Relaxed structures: P63/mmc Zr(0001) on I-4 ZnAl2Te4(100)

15 cells of Zr(0001) on 2 of ZnAl2Te4(100), with [25-70] along [001]; the film is strained by +4.3% and +0.1% in the plane and −1.6% along its normal. The learned potential PET-MAD placed the film on the substrate, for up to three pairs of terminations. DFT then relaxed up to 6 Å on each side of the interface, with the rest of the substrate held and the rest of the film rigid, and the same atoms of each slab alone.

The interface (Al24Te48Zn12Zr75), relaxed in r2SCAN+rVV10:
159
Lattice="0 11.8358 0 -12.012 0 0 0 0 43.2" pbc="T T F"
Te -7.456 7.337 6.902
Te -1.45 7.337 6.902
Te -10.567 10.41 6.986
Te -4.561 10.41 6.986
Al -6.044 8.815 8.408
Al -0.038 8.815 8.408
Zn -8.61 6.426 8.93
Zn -2.604 6.426 8.93
Al -9.418 11.357 9
Al -3.412 11.357 9
Te -10.584 1.603 10.008
Te -4.578 1.603 10.008
Te -7.423 4.353 10.038
Te -1.417 4.353 10.038
Te -10.53 7.556 10.239
Te -4.524 7.556 10.239
Te -7.498 10.209 10.229
Te -1.492 10.209 10.229
Zn -6.01 0.029 11.647
Zn -0.004 0.029 11.647
Al -8.997 2.972 11.639
Al -2.991 2.972 11.639
Al -12.007 5.905 11.634
Al -6.001 5.905 11.634
Te -7.575 7.488 13.048
Te -1.569 7.488 13.048
Te -10.422 10.266 13.068
Te -4.416 10.266 13.068
Te -7.44 1.57 13.224
Te -1.434 1.57 13.224
Te -10.599 4.348 13.204
Te -4.593 4.348 13.204
Al -9.009 0 14.637
Al -3.003 0 14.637
Zn -9.009 5.918 14.637
Zn -3.003 5.918 14.637
Al -6.006 8.877 14.637
Al 0 8.877 14.637
Te -10.578 1.57 16.05
Te -4.572 1.57 16.05
Te -7.419 4.348 16.071
Te -1.413 4.348 16.071
Te -10.443 7.488 16.227
Te -4.437 7.488 16.227
Te -7.596 10.266 16.207
Te -1.59 10.266 16.207
Zn -6.006 0 17.64
Zn 0 0 17.64
Al -9.009 2.959 17.64
Al -3.003 2.959 17.64
Al -6.006 5.918 17.64
Al 0 5.918 17.64
Te -7.575 7.488 19.053
Te -1.569 7.488 19.053
Te -10.422 10.266 19.074
Te -4.416 10.266 19.074
Te -7.44 1.57 19.23
Te -1.434 1.57 19.23
Te -10.599 4.348 19.21
Te -4.593 4.348 19.21
Zn -9.214 6.078 20.575
Al -0.042 8.937 20.642
Al -8.85 11.655 20.591
Al -6.005 8.896 20.653
Al -2.957 11.799 20.664
Zn -3.091 5.994 20.762
Te -7.35 4.714 21.769
Te -10.541 1.28 21.903
Te -4.323 1.617 22.204
Te -1.724 10.104 22.238
Te -10.438 7.706 22.291
Te -7.426 10.281 22.272
Te -1.423 4.764 22.425
Te -4.616 7.561 22.457
Al -8.714 2.831 22.858
Al -6.9 6.638 23.71
Al -2.839 3.117 23.988
Al -0.154 6.649 24.041
Zn -10.241 11.782 24.239
Zn -3.895 11.785 24.19
Te -10.306 4.308 24.314
Te -1.024 0.968 24.423
Te -7.377 1.222 24.469
Te -5.205 4.565 24.522
Zr -4.595 7.569 26.039
Zr -2.357 10.113 26.144
Zr -0.428 3.528 26.235
Zr -8.034 8.34 26.202
Zr -11.123 9.131 26.273
Zr -5.337 10.922 26.423
Zr -9.226 2.727 26.494
Zr -7.051 5.524 26.505
Zr -10.348 6.096 26.547
Zr -8.569 11.418 26.525
Zr -2.934 1.419 26.595
Zr -5.924 2.35 26.59
Zr -1.385 6.903 26.587
Zr -11.528 0.512 26.732
Zr -3.432 4.519 26.689
Zr -6.108 8.919 28.596
Zr -2.964 8.299 28.732
Zr -5.062 5.951 28.846
Zr -9.289 9.754 28.838
Zr -0.538 10.453 28.769
Zr -6.71 0.341 28.895
Zr -1.102 1.981 28.94
Zr -7.506 3.587 28.93
Zr -10.723 4.167 28.858
Zr -8.363 6.737 28.929
Zr -3.531 11.36 28.906
Zr -9.767 1.085 29.043
Zr -4.292 2.746 29.043
Zr -1.695 5.087 28.961
Zr -11.579 7.504 28.96
Zr -11.708 0.57 31.424
Zr -2.899 1.359 31.424
Zr -6.102 2.148 31.424
Zr -9.306 2.938 31.424
Zr -0.497 3.727 31.424
Zr -3.7 4.516 31.424
Zr -6.903 5.305 31.424
Zr -10.106 6.094 31.424
Zr -1.298 6.883 31.424
Zr -4.501 7.672 31.424
Zr -7.704 8.461 31.424
Zr -10.907 9.25 31.424
Zr -2.098 10.039 31.424
Zr -5.301 10.828 31.424
Zr -8.505 11.617 31.424
Zr -6.709 0.337 34.005
Zr -9.912 1.127 34.005
Zr -1.103 1.916 34.005
Zr -4.307 2.705 34.005
Zr -7.51 3.494 34.005
Zr -10.713 4.283 34.005
Zr -1.904 5.072 34.005
Zr -5.107 5.861 34.005
Zr -8.311 6.65 34.005
Zr -11.514 7.439 34.005
Zr -2.705 8.228 34.005
Zr -5.908 9.017 34.005
Zr -9.111 9.806 34.005
Zr -0.303 10.595 34.005
Zr -3.506 11.384 34.005
Zr -11.721 0.573 36.399
Zr -2.912 1.362 36.399
Zr -6.115 2.151 36.399
Zr -9.319 2.94 36.399
Zr -0.51 3.729 36.399
Zr -3.713 4.518 36.399
Zr -6.916 5.307 36.399
Zr -10.119 6.096 36.399
Zr -1.31 6.885 36.399
Zr -4.514 7.675 36.399
Zr -7.717 8.463 36.399
Zr -10.92 9.253 36.399
Zr -2.111 10.042 36.399
Zr -5.314 10.831 36.399
Zr -8.518 11.62 36.399

The strained slab of P63/mmc Zr(0001) alone (Zr75), relaxed in r2SCAN+rVV10:
75
Lattice="0 11.8358 0 -12.012 0 0 0 0 23.04" pbc="T T F"
Zr -11.635 0.592 6.577
Zr -2.82 1.383 6.578
Zr -6.022 2.162 6.578
Zr -9.236 2.968 6.576
Zr -0.411 3.747 6.579
Zr -3.627 4.539 6.577
Zr -6.823 5.333 6.578
Zr -10.021 6.106 6.579
Zr -1.231 6.912 6.577
Zr -4.412 7.687 6.579
Zr -7.637 8.482 6.577
Zr -10.822 9.281 6.578
Zr -2.019 10.053 6.577
Zr -5.227 10.863 6.577
Zr -8.419 11.633 6.579
Zr -6.638 0.353 8.949
Zr -9.842 1.143 8.944
Zr -1.033 1.931 8.948
Zr -4.236 2.721 8.946
Zr -7.44 3.51 8.944
Zr -10.643 4.298 8.949
Zr -1.836 5.088 8.944
Zr -5.037 5.874 8.948
Zr -8.24 6.666 8.947
Zr -11.442 7.456 8.944
Zr -2.634 8.245 8.949
Zr -5.838 9.033 8.943
Zr -9.041 9.822 8.949
Zr -0.232 10.611 8.946
Zr -3.434 11.4 8.946
Zr -11.627 0.594 11.524
Zr -2.818 1.383 11.524
Zr -6.022 2.172 11.524
Zr -9.225 2.961 11.524
Zr -0.416 3.75 11.524
Zr -3.619 4.539 11.524
Zr -6.822 5.328 11.524
Zr -10.026 6.117 11.524
Zr -1.217 6.906 11.524
Zr -4.42 7.695 11.524
Zr -7.623 8.484 11.524
Zr -10.826 9.273 11.524
Zr -2.018 10.062 11.524
Zr -5.221 10.851 11.524
Zr -8.424 11.64 11.524
Zr -6.628 0.36 14.105
Zr -9.832 1.15 14.105
Zr -1.023 1.939 14.105
Zr -4.226 2.728 14.105
Zr -7.429 3.517 14.105
Zr -10.632 4.306 14.105
Zr -1.824 5.095 14.105
Zr -5.027 5.884 14.105
Zr -8.23 6.673 14.105
Zr -11.433 7.462 14.105
Zr -2.624 8.251 14.105
Zr -5.828 9.04 14.105
Zr -9.031 9.829 14.105
Zr -0.222 10.618 14.105
Zr -3.425 11.407 14.105
Zr -11.64 0.596 16.499
Zr -2.832 1.385 16.499
Zr -6.035 2.174 16.499
Zr -9.238 2.963 16.499
Zr -0.429 3.752 16.499
Zr -3.632 4.541 16.499
Zr -6.835 5.33 16.499
Zr -10.039 6.12 16.499
Zr -1.23 6.908 16.499
Zr -4.433 7.698 16.499
Zr -7.636 8.487 16.499
Zr -10.84 9.276 16.499
Zr -2.031 10.065 16.499
Zr -5.234 10.854 16.499
Zr -8.437 11.643 16.499
